Relaxed structures from a DFT study of interstitial O at the coincidence interface of B20 CoSi(001) with N-terminated TiN(111)

They can include metastable forms and reference structures, such as a clean host or a free molecule. Learned potentials proposed many of the starting structures, and made any amorphous part.

A slab (Co72N60OSi72Ti45, net moment 2.2 μB), relaxed in r2SCAN with the first 54 atoms held:
250
Lattice="8.7644 0 0 -4.3822 13.1466 0 0 0 33.54" pbc="T T F"
Ti 0.09 1.75 12.358
Ti 4.493 4.379 12.439
Ti 5.977 6.956 12.363
Ti 0.124 12.297 12.391
Ti 3.074 1.722 12.526
Ti 6.015 1.684 12.485
Ti -1.369 4.309 12.524
Ti 1.597 4.384 12.499
Ti 3.064 6.923 12.493
Ti 0.034 7.047 12.517
Ti 1.582 9.596 12.526
Ti 4.477 9.56 12.533
Ti -2.784 12.291 12.535
Ti -1.312 9.662 12.608
Ti 3.059 12.15 12.653
N 1.532 2.603 13.435
N 5.948 5.239 13.408
N 1.576 13.132 13.424
N 3.077 0.031 13.474
N 4.574 2.638 13.506
N 7.462 2.602 13.509
N 3.011 5.203 13.504
N 0.084 5.272 13.478
N 4.559 7.703 13.53
N 0.142 0.105 13.58
N -1.406 7.953 13.558
N 3.033 10.432 13.644
N 0.186 10.664 13.57
N 1.567 7.877 13.677
N -2.846 10.471 13.704
Co 2.188 0.262 15.104
Si 5.294 2.733 15.118
Si 1.304 2.799 15.143
Si 5.327 7.133 15.095
Co -2.133 9.058 15.113
Co 2.132 9.245 15.105
Si 0.887 11.247 15.142
Co 6.234 0.248 15.21
Si -0.209 4.94 15.222
Co 2.172 4.979 15.244
Co 6.237 5.01 15.233
Si 1.281 7.085 15.272
Si -3.098 11.272 15.275
Si 8.546 0.301 15.36
Co 7.627 2.656 15.5
Co 3.392 11.308 16.004
Si 4.17 0.264 16.083
Si 4.188 4.735 16.123
Si -0.113 9.065 16.114
Si 4.215 9.076 16.132
Co -0.956 6.961 16.166
Co 3.294 2.582 16.253
Co 3.347 6.999 16.317
Co -1.056 11.274 16.318
N 0.122 0.021 6.531
N 3.042 0.026 6.529
N 5.964 0.025 6.524
N 1.582 2.661 6.504
N 4.502 2.661 6.503
N 7.426 2.661 6.5
N 0.123 5.304 6.514
N 3.039 5.304 6.512
N 5.963 5.306 6.503
N -1.339 7.935 6.531
N 1.583 7.93 6.54
N 4.499 7.934 6.536
N -2.802 10.549 6.549
N 0.122 10.549 6.544
N 3.043 10.546 6.552
Ti 1.579 0.946 7.275
Ti 4.505 0.944 7.272
Ti 7.427 0.946 7.271
Ti 0.122 3.581 7.26
Ti 3.042 3.582 7.263
Ti 5.963 3.582 7.252
Ti -1.34 6.212 7.279
Ti 1.581 6.21 7.294
Ti 4.503 6.208 7.279
Ti -2.804 8.829 7.312
Ti 0.123 8.83 7.309
Ti 3.042 8.832 7.323
Ti -1.34 11.456 7.306
Ti 1.583 11.459 7.309
Ti 4.502 11.454 7.323
N 0.121 1.744 8.816
N 3.042 1.745 8.82
N 5.964 1.741 8.814
N -1.342 4.372 8.8
N 1.583 4.37 8.813
N 4.5 4.38 8.802
N 0.119 7.014 8.837
N 3.034 7.011 8.837
N 5.969 7.016 8.82
N 0.123 12.251 8.841
N 3.046 12.251 8.844
N -1.337 9.64 8.859
N 1.577 9.632 8.869
N 4.504 9.639 8.858
N -2.802 12.255 8.854
Ti 3.027 0 9.935
Ti 1.578 2.637 9.912
Ti 4.504 2.636 9.935
Ti 7.42 2.665 9.882
Ti 3.038 5.276 9.928
Ti 5.96 5.293 9.919
Ti 1.61 13.14 9.945
Ti 0.119 5.291 9.973
Ti -1.337 7.916 9.954
Ti 1.584 7.895 10.007
Ti 4.485 7.901 9.986
Ti -2.807 10.496 10.02
Ti 0.127 10.52 9.97
Ti 3.053 10.496 10.022
Ti -4.267 13.12 9.984
N 0.106 3.502 11.142
N 5.969 3.494 11.139
N 1.592 0.863 11.187
N 4.505 0.898 11.166
N 7.428 0.865 11.156
N 3.038 3.496 11.169
N -1.326 6.144 11.161
N 1.559 6.131 11.203
N 4.488 6.108 11.163
N -2.799 8.778 11.224
N 0.11 8.78 11.246
N -1.351 11.396 11.216
N 1.608 11.383 11.21
N 3.036 8.729 11.258
N 4.5 11.371 11.272
Co 1.009 1.594 17.076
Co 5.558 1.698 17.279
Si 6.507 3.892 17.303
Si 1.96 3.914 17.408
Co 1.144 6.014 17.409
Si -2.33 8.253 17.446
Co -3.235 10.379 17.394
Co 1.186 10.421 17.412
Si 2.045 12.641 17.38
Si -2.401 12.691 17.404
Co 5.551 6.049 17.46
Si 2.024 8.308 17.491
Si 7.749 1.696 18.058
Si -0.956 6.026 18.233
Si 3.408 1.666 18.255
Co -0.115 3.783 18.35
Co 4.329 3.822 18.328
Si 3.412 6.059 18.332
Si -0.956 10.436 18.34
Si 3.385 10.483 18.255
Co -0.092 12.606 18.331
Co 4.275 12.583 18.305
Co -0.087 8.19 18.353
Co 4.299 8.219 18.369
Co 6.48 0.38 19.539
Co 2.059 0.375 19.564
Si 1.2 2.48 19.605
Si 5.618 2.483 19.589
Co 2.076 4.726 19.586
Co 6.479 4.724 19.556
Co -2.301 9.122 19.612
Co 2.082 9.139 19.625
Si -3.175 11.275 19.646
Si 1.219 11.286 19.647
Si 1.217 6.875 19.667
Si 5.61 6.88 19.669
Si 4.222 0.322 20.447
Si 8.596 0.328 20.427
Co 3.342 2.546 20.476
Co 7.723 2.56 20.484
Si -0.15 4.689 20.463
Si 4.228 4.683 20.466
Co -1.025 6.919 20.52
Co 3.355 6.929 20.533
Si -0.158 9.07 20.488
Si 4.219 9.084 20.487
Co -1.029 11.322 20.52
Co 3.353 11.326 20.51
Co 1.156 1.634 21.772
Co 5.551 1.634 21.759
Si 2.035 3.868 21.835
Si 6.422 3.865 21.837
Co 1.167 6.011 21.803
Co 5.545 6.003 21.793
Si -2.347 8.254 21.85
Co -3.225 10.4 21.793
Co 1.159 10.405 21.794
Si -2.357 12.643 21.826
Si 2.038 12.651 21.822
Si 2.037 8.257 21.859
Si 3.407 1.683 22.629
Si 7.789 1.683 22.634
Co -0.103 3.824 22.706
Co 4.274 3.821 22.696
Si -0.969 6.061 22.654
Si 3.408 6.063 22.671
Co -0.105 8.21 22.715
Co 4.272 8.204 22.73
Si -0.984 10.451 22.656
Si 3.405 10.452 22.657
Co -0.109 12.598 22.689
Co 4.273 12.596 22.696
Co 2.09 0.378 23.961
Co 6.481 0.372 23.97
Si 1.206 2.51 24.045
Si 5.591 2.505 24.036
Co 6.49 4.745 23.973
Co 2.1 4.753 23.993
Co -2.295 9.135 23.989
Co 2.108 9.141 23.999
Si 1.205 11.289 24.036
Si 1.211 6.892 24.067
Si 5.591 6.882 24.054
Si -3.192 11.273 24.05
Si 4.217 0.304 24.851
Si 8.601 0.312 24.857
Co 3.341 2.524 24.859
Co 7.728 2.537 24.861
Si -0.145 4.694 24.874
Si 4.225 4.673 24.858
Co -1.03 6.908 24.873
Co 3.327 6.93 24.927
Si -0.176 9.078 24.863
Si 4.228 9.051 24.906
Co -1.073 11.317 24.86
Co 3.342 11.299 24.887
Co 1.199 1.603 26.145
Co 5.585 1.598 26.134
Co 5.594 5.947 26.127
Co 1.155 10.403 26.092
Co 1.224 6.002 26.194
Co -3.215 10.374 26.166
Si 2.08 3.823 26.418
Si 6.468 3.82 26.409
Si -2.296 8.227 26.369
Si -2.315 12.605 26.421
Si 2.069 12.617 26.419
Si 2.03 8.265 26.529
Si 3.44 1.589 27.025
Si 7.814 1.62 27.027
Co 4.276 3.736 26.972
Co -0.111 3.78 26.991
Si 3.463 5.894 27.048
Si -0.947 5.976 27.032
Co 4.383 8.008 27.049
Co -0.155 8.159 26.995
Si -0.961 10.384 27.03
Co -0.126 12.544 26.974
Co 4.266 12.585 27.011
Si 3.424 10.515 27.093
O 2.955 9.051 27.875

A slab (Co72N60OSi72Ti45, net moment 1.2 μB), relaxed in r2SCAN with the first 54 atoms held:
250
Lattice="8.7644 0 0 -4.3822 13.1466 0 0 0 33.54" pbc="T T F"
Ti 0.09 1.75 12.358
Ti 4.493 4.379 12.439
Ti 5.977 6.956 12.363
Ti 0.124 12.297 12.391
Ti 3.074 1.722 12.526
Ti 6.015 1.684 12.485
Ti -1.369 4.309 12.524
Ti 1.597 4.384 12.499
Ti 3.064 6.923 12.493
Ti 0.034 7.047 12.517
Ti 1.582 9.596 12.526
Ti 4.477 9.56 12.533
Ti -2.784 12.291 12.535
Ti -1.312 9.662 12.608
Ti 3.059 12.15 12.653
N 1.532 2.603 13.435
N 5.948 5.239 13.408
N 1.576 13.132 13.424
N 3.077 0.031 13.474
N 4.574 2.638 13.506
N 7.462 2.602 13.509
N 3.011 5.203 13.504
N 0.084 5.272 13.478
N 4.559 7.703 13.53
N 0.142 0.105 13.58
N -1.406 7.953 13.558
N 3.033 10.432 13.644
N 0.186 10.664 13.57
N 1.567 7.877 13.677
N -2.846 10.471 13.704
Co 2.188 0.262 15.104
Si 5.294 2.733 15.118
Si 1.304 2.799 15.143
Si 5.327 7.133 15.095
Co -2.133 9.058 15.113
Co 2.132 9.245 15.105
Si 0.887 11.247 15.142
Co 6.234 0.248 15.21
Si -0.209 4.94 15.222
Co 2.172 4.979 15.244
Co 6.237 5.01 15.233
Si 1.281 7.085 15.272
Si -3.098 11.272 15.275
Si 8.546 0.301 15.36
Co 7.627 2.656 15.5
Co 3.392 11.308 16.004
Si 4.17 0.264 16.083
Si 4.188 4.735 16.123
Si -0.113 9.065 16.114
Si 4.215 9.076 16.132
Co -0.956 6.961 16.166
Co 3.294 2.582 16.253
Co 3.347 6.999 16.317
Co -1.056 11.274 16.318
O -1.346 7.198 5.399
N -1.339 8.047 6.357
N 0.123 0.023 6.528
N 3.041 0.023 6.532
N 5.963 0.025 6.523
N 1.584 2.657 6.508
N 4.498 2.657 6.506
N 7.425 2.654 6.505
N 0.162 5.279 6.519
N 3.038 5.308 6.523
N 5.921 5.279 6.509
N 3.042 10.544 6.544
N 1.545 7.946 6.554
N 4.535 7.95 6.551
N -2.804 10.549 6.571
N 0.123 10.547 6.567
Ti -1.341 6.182 7.164
Ti 1.579 0.945 7.282
Ti 4.503 0.942 7.278
Ti 7.426 0.945 7.277
Ti 0.126 3.562 7.277
Ti 3.042 3.581 7.272
Ti 5.957 3.562 7.27
Ti 1.584 6.206 7.319
Ti 4.497 6.204 7.303
Ti 3.04 8.841 7.317
Ti -1.34 11.467 7.329
Ti 1.588 11.47 7.317
Ti 4.495 11.468 7.328
Ti -2.868 8.883 7.42
Ti 0.183 8.88 7.416
N 0.122 1.746 8.813
N 3.042 1.746 8.819
N 5.963 1.743 8.811
N -1.342 4.372 8.789
N 1.585 4.372 8.813
N 4.495 4.38 8.803
N 0.11 7.019 8.819
N 3.033 7.013 8.839
N 5.98 7.02 8.8
N -1.338 9.622 8.839
N 1.58 9.626 8.847
N 4.499 9.632 8.837
N 0.123 12.252 8.843
N 3.046 12.251 8.838
N -2.803 12.254 8.856
Ti 3.028 0.004 9.939
Ti 1.578 2.636 9.92
Ti 4.505 2.638 9.941
Ti 7.419 2.67 9.884
Ti 3.038 5.272 9.935
Ti 5.964 5.305 9.91
Ti -1.337 7.904 9.946
Ti 1.608 13.142 9.949
Ti 0.115 5.296 9.963
Ti 1.586 7.887 10.021
Ti 4.481 7.893 10
Ti -2.8 10.502 10.044
Ti 0.118 10.527 10.001
Ti 3.052 10.491 10.018
Ti -4.266 13.121 9.987
N 0.105 3.504 11.14
N 5.971 3.495 11.138
N 1.591 0.865 11.188
N 4.506 0.899 11.167
N 7.428 0.865 11.155
N 3.038 3.496 11.171
N -1.326 6.142 11.159
N 1.558 6.128 11.204
N 4.489 6.104 11.165
N -2.799 8.778 11.225
N 0.11 8.78 11.247
N -1.352 11.395 11.223
N 1.611 11.384 11.211
N 3.035 8.729 11.262
N 4.498 11.374 11.273
Co 1.007 1.594 17.074
Co 5.558 1.698 17.279
Si 6.506 3.892 17.303
Si 1.96 3.914 17.408
Co 1.143 6.014 17.409
Si -2.329 8.254 17.446
Co -3.235 10.38 17.394
Co 1.186 10.422 17.412
Si 2.045 12.642 17.381
Si -2.401 12.692 17.405
Co 5.551 6.049 17.459
Si 2.024 8.308 17.489
Si 7.748 1.696 18.059
Si -0.957 6.026 18.232
Si 3.408 1.666 18.256
Co 4.329 3.821 18.327
Si 3.412 6.058 18.331
Si -0.955 10.438 18.341
Si 3.385 10.484 18.255
Co -0.092 12.607 18.332
Co 4.275 12.584 18.307
Co -0.115 3.781 18.35
Co -0.087 8.191 18.352
Co 4.299 8.22 18.368
Co 6.48 0.381 19.541
Co 2.06 0.376 19.566
Si 1.199 2.48 19.608
Si 5.617 2.483 19.591
Co 2.075 4.724 19.585
Co 6.479 4.723 19.555
Co -2.299 9.124 19.611
Co 2.082 9.14 19.622
Si -3.173 11.277 19.647
Si 1.22 11.287 19.648
Si 1.216 6.873 19.664
Si 5.61 6.88 19.668
Si 8.596 0.329 20.43
Si 4.223 0.322 20.45
Co 3.343 2.545 20.479
Co 7.721 2.56 20.487
Si -0.153 4.687 20.462
Si 4.228 4.681 20.464
Co -1.026 6.92 20.52
Co 3.353 6.928 20.528
Si -0.157 9.071 20.487
Si 4.22 9.087 20.483
Co -1.028 11.325 20.523
Co 3.353 11.328 20.509
Co 1.157 1.633 21.776
Co 5.55 1.633 21.764
Si 2.032 3.864 21.832
Si 6.42 3.865 21.84
Co 1.162 6.009 21.799
Co 5.546 6.002 21.789
Si -2.345 8.255 21.848
Si 2.035 8.258 21.85
Co -3.222 10.403 21.793
Co 1.159 10.407 21.793
Si -2.354 12.646 21.831
Si 2.038 12.65 21.826
Si 3.406 1.683 22.636
Si 7.787 1.682 22.638
Co -0.108 3.822 22.705
Co 4.274 3.821 22.699
Si -0.975 6.06 22.656
Si 3.408 6.06 22.657
Co -0.107 8.209 22.715
Co 4.276 8.21 22.712
Si -0.978 10.452 22.658
Si 3.404 10.454 22.653
Co -0.106 12.597 22.698
Co 4.274 12.598 22.698
Co 2.094 0.375 23.974
Co 6.476 0.374 23.976
Si 1.203 2.509 24.047
Si 5.586 2.507 24.044
Co 2.094 4.749 23.98
Co 6.476 4.751 23.982
Co -2.288 9.137 23.987
Co 2.094 9.14 23.985
Si 1.205 6.891 24.056
Si 5.587 6.891 24.055
Si -3.18 11.279 24.051
Si 1.203 11.281 24.052
Si 4.219 0.309 24.861
Si 8.6 0.309 24.861
Co 3.339 2.534 24.868
Co 7.719 2.535 24.871
Si -0.162 4.688 24.866
Si 4.221 4.687 24.864
Co -1.043 6.915 24.878
Co 3.339 6.916 24.877
Si -0.163 9.073 24.87
Si 4.219 9.073 24.869
Co -1.044 11.303 24.875
Co 3.338 11.302 24.875
Co 1.198 1.603 26.149
Co 5.58 1.603 26.148
Co 1.198 5.984 26.155
Co 5.58 5.984 26.154
Co -3.185 10.37 26.154
Co 1.197 10.37 26.153
Si 2.07 3.837 26.414
Si 6.452 3.837 26.415
Si -2.314 8.222 26.417
Si 2.068 8.222 26.418
Si -2.313 12.605 26.416
Si 2.069 12.606 26.414
Si 3.438 1.606 27.033
Si 7.82 1.606 27.034
Co -0.124 3.777 26.989
Co 4.258 3.777 26.988
Si -0.944 5.985 27.039
Si 3.438 5.985 27.038
Co -0.126 8.161 26.993
Co 4.257 8.161 26.992
Si -0.945 10.372 27.038
Si 3.437 10.371 27.038
Co -0.125 12.546 26.988
Co 4.257 12.545 26.988

A slab (Co72N60OSi72Ti45, net moment 2.5 μB), relaxed in r2SCAN with the first 54 atoms held:
250
Lattice="8.7644 0 0 -4.3822 13.1466 0 0 0 33.54" pbc="T T F"
Ti 0.09 1.75 12.358
Ti 4.493 4.379 12.439
Ti 5.977 6.956 12.363
Ti 0.124 12.297 12.391
Ti 3.074 1.722 12.526
Ti 6.015 1.684 12.485
Ti -1.369 4.309 12.524
Ti 1.597 4.384 12.499
Ti 3.064 6.923 12.493
Ti 0.034 7.047 12.517
Ti 1.582 9.596 12.526
Ti 4.477 9.56 12.533
Ti -2.784 12.291 12.535
Ti -1.312 9.662 12.608
Ti 3.059 12.15 12.653
N 1.532 2.603 13.435
N 5.948 5.239 13.408
N 1.576 13.132 13.424
N 3.077 0.031 13.474
N 4.574 2.638 13.506
N 7.462 2.602 13.509
N 3.011 5.203 13.504
N 0.084 5.272 13.478
N 4.559 7.703 13.53
N 0.142 0.105 13.58
N -1.406 7.953 13.558
N 3.033 10.432 13.644
N 0.186 10.664 13.57
N 1.567 7.877 13.677
N -2.846 10.471 13.704
Co 2.188 0.262 15.104
Si 5.294 2.733 15.118
Si 1.304 2.799 15.143
Si 5.327 7.133 15.095
Co -2.133 9.058 15.113
Co 2.132 9.245 15.105
Si 0.887 11.247 15.142
Co 6.234 0.248 15.21
Si -0.209 4.94 15.222
Co 2.172 4.979 15.244
Co 6.237 5.01 15.233
Si 1.281 7.085 15.272
Si -3.098 11.272 15.275
Si 8.546 0.301 15.36
Co 7.627 2.656 15.5
Co 3.392 11.308 16.004
Si 4.17 0.264 16.083
Si 4.188 4.735 16.123
Si -0.113 9.065 16.114
Si 4.215 9.076 16.132
Co -0.956 6.961 16.166
Co 3.294 2.582 16.253
Co 3.347 6.999 16.317
Co -1.056 11.274 16.318
O -0.728 3.07 5.383
N 7.35 2.571 6.362
N 0.095 0.014 6.541
N 3.034 0.019 6.536
N 5.954 0.004 6.536
N 1.606 2.626 6.515
N 4.5 2.659 6.526
N 3.041 5.301 6.517
N 5.961 5.266 6.522
N 0.117 5.359 6.516
N -1.342 7.931 6.533
N 1.582 7.931 6.54
N 4.498 7.925 6.534
N -2.805 10.541 6.545
N 0.113 10.54 6.541
N 3.041 10.537 6.548
Ti 0.124 3.593 7.154
Ti 1.577 0.932 7.298
Ti 4.495 0.933 7.289
Ti 3.032 3.58 7.281
Ti 5.893 3.618 7.347
Ti -1.338 6.219 7.3
Ti 1.584 6.219 7.307
Ti 4.495 6.207 7.286
Ti -2.807 8.823 7.315
Ti 0.119 8.825 7.315
Ti 3.041 8.824 7.325
Ti -1.346 11.447 7.311
Ti 1.572 11.433 7.317
Ti 4.499 11.429 7.328
Ti 7.418 0.838 7.355
N 0.114 1.741 8.806
N 3.041 1.735 8.824
N 5.975 1.748 8.797
N -1.337 4.358 8.778
N 1.581 4.369 8.796
N 4.505 4.378 8.791
N 0.116 7.017 8.836
N 3.037 7.012 8.833
N 5.967 7.016 8.824
N 0.12 12.248 8.843
N 3.048 12.258 8.828
N -1.339 9.639 8.857
N 1.575 9.635 8.865
N 4.503 9.641 8.852
N -2.804 12.249 8.855
Ti 1.567 2.632 9.902
Ti 7.423 2.662 9.872
Ti 3.041 5.263 9.928
Ti 5.964 5.295 9.934
Ti -1.357 13.142 9.937
Ti 4.498 2.619 9.964
Ti 0.117 5.28 9.965
Ti -1.338 7.916 9.96
Ti 1.585 7.891 10.009
Ti 4.485 7.902 9.986
Ti -2.806 10.495 10.022
Ti 0.124 10.518 9.973
Ti 3.05 10.504 10.018
Ti -4.267 13.113 10
Ti 1.599 13.139 9.969
N 0.108 3.501 11.139
N 5.969 3.493 11.14
N 1.592 0.862 11.189
N 4.504 0.897 11.171
N 7.426 0.861 11.159
N 3.033 3.498 11.168
N -1.323 6.141 11.162
N 1.559 6.131 11.198
N 4.487 6.109 11.164
N -2.799 8.778 11.225
N 0.111 8.78 11.246
N -1.353 11.393 11.218
N 1.608 11.38 11.211
N 3.035 8.729 11.256
N 4.499 11.369 11.273
Co 1.008 1.594 17.076
Co 5.558 1.698 17.279
Si 6.506 3.892 17.303
Si 1.96 3.914 17.408
Co 1.144 6.014 17.409
Si -2.33 8.253 17.446
Co -3.235 10.38 17.394
Co 1.186 10.422 17.412
Si 2.046 12.642 17.381
Si -2.401 12.691 17.405
Co 5.551 6.049 17.46
Si 2.024 8.308 17.489
Si 7.748 1.696 18.059
Si -0.957 6.026 18.232
Si 3.408 1.666 18.256
Co 4.329 3.821 18.327
Si 3.412 6.058 18.331
Si -0.955 10.438 18.341
Si 3.385 10.484 18.255
Co -0.092 12.607 18.332
Co 4.275 12.584 18.307
Co -0.115 3.781 18.351
Co -0.088 8.191 18.352
Co 4.299 8.22 18.368
Co 6.48 0.381 19.541
Co 2.06 0.376 19.566
Si 1.199 2.48 19.608
Si 5.617 2.483 19.591
Co 2.075 4.724 19.586
Co 6.479 4.723 19.555
Co -2.299 9.124 19.611
Co 2.081 9.14 19.622
Si -3.173 11.277 19.647
Si 1.219 11.287 19.648
Si 1.216 6.874 19.664
Si 5.61 6.88 19.668
Si 8.596 0.329 20.43
Si 4.223 0.322 20.45
Co 3.343 2.545 20.479
Co 7.721 2.56 20.487
Si -0.153 4.687 20.462
Si 4.228 4.681 20.465
Co -1.026 6.92 20.52
Co 3.354 6.928 20.528
Si -0.158 9.071 20.487
Si 4.22 9.087 20.483
Co -1.028 11.325 20.523
Co 3.353 11.328 20.509
Co 1.157 1.634 21.776
Co 5.55 1.633 21.764
Si 2.032 3.864 21.833
Si 6.42 3.865 21.84
Co 1.162 6.009 21.799
Co 5.546 6.002 21.789
Si -2.345 8.255 21.848
Co -3.222 10.403 21.793
Co 1.159 10.407 21.793
Si -2.354 12.646 21.832
Si 2.038 12.651 21.826
Si 2.035 8.258 21.85
Si 3.406 1.683 22.636
Si 7.787 1.682 22.639
Co -0.108 3.822 22.705
Co 4.274 3.821 22.699
Si -0.975 6.06 22.656
Si 3.408 6.06 22.657
Co -0.107 8.209 22.715
Co 4.275 8.21 22.713
Si -0.979 10.452 22.658
Si 3.404 10.454 22.653
Co -0.106 12.597 22.698
Co 4.274 12.598 22.698
Co 2.094 0.375 23.975
Co 6.476 0.374 23.977
Si 1.203 2.509 24.047
Si 5.585 2.507 24.044
Co 2.094 4.749 23.98
Co 6.475 4.751 23.982
Co -2.288 9.137 23.987
Co 2.093 9.14 23.985
Si 1.205 6.891 24.056
Si 5.587 6.891 24.055
Si -3.18 11.279 24.052
Si 1.203 11.281 24.052
Si 4.219 0.309 24.861
Si 8.6 0.309 24.861
Co 3.338 2.534 24.869
Co 7.719 2.535 24.871
Si -0.162 4.688 24.866
Si 4.221 4.687 24.864
Co -1.044 6.916 24.879
Co 3.339 6.916 24.878
Si -0.163 9.073 24.871
Si 4.219 9.073 24.869
Co -1.045 11.303 24.875
Co 3.338 11.302 24.875
Co 1.198 1.603 26.149
Co 5.58 1.604 26.149
Co 1.198 5.984 26.155
Co 5.58 5.984 26.155
Co -3.185 10.37 26.154
Co 1.197 10.37 26.154
Si 2.07 3.837 26.415
Si 6.452 3.837 26.415
Si -2.314 8.222 26.417
Si 2.068 8.222 26.418
Si -2.314 12.605 26.416
Si 2.069 12.606 26.414
Si 3.438 1.606 27.033
Si 7.82 1.606 27.034
Co -0.124 3.777 26.99
Co 4.258 3.777 26.989
Si -0.944 5.985 27.039
Si 3.438 5.985 27.038
Co -0.126 8.161 26.993
Co 4.256 8.161 26.992
Si -0.945 10.372 27.038
Si 3.437 10.371 27.038
Co -0.125 12.546 26.988
Co 4.257 12.546 26.989
